Relaxed surfaces of LaBO3 (Pnma)

Miller indices refer to the conventional cell with roughly a = 5.9 Å, b = 5.1 Å, c = 8.3 Å. A slab's termination, or an adsorbate's site, needn't be the most stable one. Unless it was free, the lattice is the bulk crystal's, which may come from another functional.

A (001) slab (8 B, 8 La and 24 O atoms), relaxed in r2SCAN:
40
Lattice="5.1158 0 0 0 5.8646 0 0 0 30.9447" pbc="T T F"
O 3.837 2.11 7.768
La 1.279 1.351 8.159
O 2.614 5.416 8.791
O 5.06 5.416 8.791
B 3.837 2.401 9.082
B 3.837 5.384 9.412
O 2.656 2.455 9.824
O 5.018 2.455 9.824
La 1.279 4.371 10.679
O 3.837 5.275 10.796
O 1.279 0.618 11.939
La 3.837 1.507 12.035
O 0.094 3.429 12.825
O 2.464 3.429 12.825
B 1.279 0.504 13.306
B 1.279 3.411 13.519
O 0.094 0.509 13.999
O 2.464 0.509 13.999
La 3.837 4.439 14.772
O 1.279 3.504 14.884
O 3.837 2.361 16.061
La 1.279 1.425 16.173
O 2.652 5.355 16.946
O 5.022 5.355 16.946
B 3.837 2.454 17.425
B 3.837 5.36 17.639
O 2.652 2.436 18.12
O 5.022 2.436 18.12
La 1.279 4.358 18.91
O 3.837 5.247 19.006
O 1.279 0.589 20.148
La 3.837 1.493 20.265
O 0.098 3.41 21.121
O 2.46 3.41 21.121
B 1.279 0.48 21.532
B 1.279 3.464 21.862
O 0.056 0.449 22.153
O 2.502 0.449 22.153
La 3.837 4.513 22.785
O 1.279 3.754 23.177

A (112) slab (16 B, 16 La and 48 O atoms), relaxed in r2SCAN:
80
Lattice="7.7824 0 0 -1.0565 11.3037 0 0 0 28.1326" pbc="T T F"
O -0.442 8.253 7.611
O 1.555 1.628 8.232
La 0.229 10.329 8.286
B 6.988 7.817 8.841
O 6.366 6.651 9.213
B 0.637 1.605 9.254
O 1.584 5.298 9.385
La 2.839 3.338 9.494
O 7.727 0.471 9.565
O -0.63 8.752 9.902
O 1.846 10.447 9.865
O 0.566 2.697 10.114
O 2.487 7.446 10.145
B 1.704 6.347 10.261
La 7.06 4.718 10.417
O 4.595 4.999 10.537
O 3.562 1.392 10.557
B 2.876 0.215 10.718
La 4.752 7.801 10.831
O 4.995 10.166 11.28
O 0.871 6.262 11.398
B 3.841 4.999 11.685
La 0.933 8.787 11.795
O 2.113 0.084 11.872
O 2.936 3.978 11.887
O 6.006 2.704 12.043
La 7.459 0.714 12.111
B 4.083 10.229 12.285
O 3.256 9.149 12.517
O 3.881 6.04 12.576
O 6.311 7.789 12.72
O 6.831 4.785 12.856
B 6.043 3.651 13.02
La 3.575 1.813 13.086
O 4.084 11.28 13.171
O 1.224 2.565 13.397
O -0.697 9.939 13.432
La 1.401 5.155 13.601
B 6.273 8.85 13.604
O 1.507 7.711 14.019
O 5.219 3.593 14.113
B 0.452 2.454 14.529
La 5.325 6.149 14.532
O 7.423 1.365 14.701
O 5.502 8.739 14.735
O 2.642 0.023 14.961
La 3.151 9.491 15.047
B 0.683 7.652 15.113
O -0.105 6.518 15.277
O 0.415 3.514 15.413
O 3.47 2.154 15.616
O 2.845 5.263 15.556
B 2.643 1.075 15.848
La -0.733 10.589 16.022
O 0.72 8.6 16.09
O 3.79 7.326 16.246
La 5.793 2.517 16.338
O 4.612 11.22 16.261
B 2.885 6.304 16.448
O 5.855 5.041 16.734
O 1.731 1.138 16.852
La 1.974 3.503 17.302
B 3.849 11.088 17.415
O 2.131 6.305 17.596
O 3.163 9.912 17.576
La -0.335 6.586 17.715
B 5.022 4.956 17.872
O 4.239 3.858 17.988
O 6.159 8.607 18.019
O 7.356 2.552 18.23
O 4.88 0.857 18.267
La 3.887 7.966 18.638
O -1.001 10.833 18.568
O 5.141 6.006 18.748
O 0.36 4.652 18.919
B 6.089 9.699 18.879
B -0.262 3.487 19.292
La 6.497 0.975 19.846
O 5.171 9.675 19.9
O 7.168 3.051 20.521

A (310) slab (24 B, 24 La and 72 O atoms), relaxed in r2SCAN:
120
Lattice="8.2659 0 0 0 16.4298 0 0 0 27.4039" pbc="T T F"
O 6.85 13.489 8.013
B 6.182 14.673 8.314
O 4.817 14.697 8.366
La 4.823 12.21 8.494
O 2.804 10.599 8.715
O 6.927 15.722 8.801
O 5.522 7.806 8.867
B 6.279 8.92 9.142
B 2.042 11.654 9.127
O 0.688 11.762 9.213
La 0.584 14.313 9.302
La 7.539 6.381 9.422
O 7.61 8.8 9.423
O 5.659 10.142 9.355
O 2.737 12.837 9.477
O 1.279 4.816 9.601
O 6.971 2.043 9.803
B 6.091 3.08 10.012
B 2.076 5.866 9.996
O 3.427 5.948 10.038
La 3.449 8.612 10.039
La 5.051 0.373 10.053
O 4.771 2.839 10.179
O 6.619 4.354 10.25
O 1.394 7.044 10.371
O 2.732 15.385 10.464
O 5.572 12.592 10.684
B 1.998 0.026 10.909
La 0.691 2.838 10.901
La 7.618 10.856 10.947
O 0.625 16.383 10.877
B 6.283 13.706 11.069
O 7.65 13.641 11.153
O 2.617 1.19 11.285
O 1.503 9.515 11.513
O 5.614 14.821 11.481
O 6.79 6.758 11.6
La 4.739 5.081 11.807
O 3.564 10.659 11.799
O 4.73 7.91 11.944
B 6.094 7.903 11.942
B 2.201 10.634 11.9
La 3.424 13.433 11.873
O 1.502 11.758 12.27
O 5.635 0.914 12.397
O 2.656 3.717 12.378
O 6.8 8.989 12.383
B 6.298 2.067 12.742
O 0.591 4.845 12.668
O 7.67 2.082 12.819
B 1.96 4.826 12.8
La 0.741 7.562 12.818
La 7.6 15.769 12.872
O 5.585 3.157 13.17
O 2.643 5.938 13.212
O 6.804 11.541 13.308
O 1.455 14.322 13.251
La 3.429 1.717 13.607
O 3.517 15.433 13.616
B 6.118 12.658 13.703
B 2.148 15.423 13.7
La 4.837 9.934 13.797
O 4.749 12.648 13.787
O 1.462 0.11 14.096
O 5.623 5.713 14.192
O 2.681 8.494 14.234
O 6.811 13.759 14.153
La 0.666 12.312 14.532
La 7.524 4.089 14.586
B 6.306 6.825 14.604
O 0.596 9.569 14.585
O 7.675 6.806 14.736
B 1.968 9.584 14.662
O 1.466 2.662 15.02
O 5.61 7.934 15.026
O 2.631 10.737 15.007
O 6.764 16.323 15.134
B 6.065 1.017 15.504
B 2.171 3.748 15.462
O 3.536 3.741 15.46
La 4.842 14.648 15.531
O 4.702 0.992 15.605
La 3.527 6.57 15.597
O 1.476 4.893 15.803
O 6.763 2.136 15.891
O 2.652 13.26 15.922
O 5.649 10.461 16.119
O 0.616 14.44 16.251
B 1.983 14.374 16.335
La 0.648 0.795 16.457
La 7.575 8.813 16.503
B 6.268 11.625 16.495
O 7.641 11.697 16.526
O 2.693 15.489 16.72
O 5.534 12.695 16.94
O 6.872 4.607 17.033
O 1.647 7.297 17.154
O 3.495 8.812 17.225
La 4.817 3.039 17.365
O 4.839 5.703 17.366
B 6.19 5.785 17.408
B 2.174 8.571 17.392
La 3.214 11.278 17.351
O 1.295 9.608 17.601
O 6.987 6.835 17.802
O 5.529 15.244 17.927
O 2.606 1.509 18.049
O 0.656 2.851 17.981
La 0.727 5.27 17.981
La 7.682 13.768 18.101
O 7.577 16.318 18.191
B 1.987 2.731 18.262
B 6.224 16.426 18.276
O 2.743 3.845 18.537
O 1.339 12.359 18.603
O 5.462 1.052 18.689
La 3.443 15.871 18.91
O 3.449 13.384 19.038
B 2.084 13.408 19.09
O 1.416 14.592 19.391
